Relaxed surfaces of Hf3UC4 (C2/m)

Miller indices refer to the conventional cell with roughly a = 9.4 Å, b = 9.4 Å, c = 14.3 Å, beta = 90.0°. A slab's termination, or an adsorbate's site, needn't be the most stable one. Unless it was free, the lattice is the bulk crystal's, which may come from another functional.

A (001) slab with N added as an adsorbate (C24Hf18NU6, net moment 1.2 μB), relaxed in r2SCAN with the first 32 atoms held:
49
Lattice="6.6798 0 0 -0.0088 6.6798 0 0 0 27.1887" pbc="T T F"
U 4.186 0.843 6.427
U 0.838 4.187 6.427
U 4.19 4.196 6.421
C 2.464 2.467 6.593
C 5.908 2.457 6.598
C 2.449 5.911 6.598
C 5.911 5.919 6.6
Hf 0.848 0.849 6.776
C 4.185 0.843 8.8
C 0.837 4.186 8.8
C 4.175 4.181 8.812
C 0.846 0.847 8.912
Hf 2.518 2.522 8.937
Hf 5.848 2.521 8.936
Hf 2.513 5.852 8.936
Hf 5.844 5.851 8.933
Hf 0.844 0.845 11.207
Hf 4.185 0.845 11.206
C 2.515 2.518 11.187
C 5.851 2.517 11.19
Hf 0.84 4.186 11.206
Hf 4.18 4.185 11.205
C 2.51 5.854 11.19
C 5.846 5.854 11.18
C 0.847 0.848 13.509
C 4.183 0.847 13.499
Hf 2.513 2.516 13.483
Hf 5.853 2.515 13.483
C 0.842 4.184 13.499
C 4.178 4.183 13.501
Hf 2.507 5.856 13.483
Hf 5.848 5.856 13.481
Hf 4.182 0.848 15.747
Hf 0.853 0.855 15.749
Hf 0.842 4.183 15.747
Hf 4.171 4.176 15.774
C 5.856 5.864 15.787
C 2.503 2.506 15.875
C 5.857 2.516 15.9
C 2.509 5.86 15.9
Hf 5.887 5.895 17.907
C 4.28 4.285 18.003
C 0.824 0.825 18.089
C 4.236 0.785 18.098
C 0.779 4.237 18.098
U 2.534 2.537 18.247
U 5.838 2.527 18.272
U 2.52 5.842 18.272
N 3.928 3.933 19.295
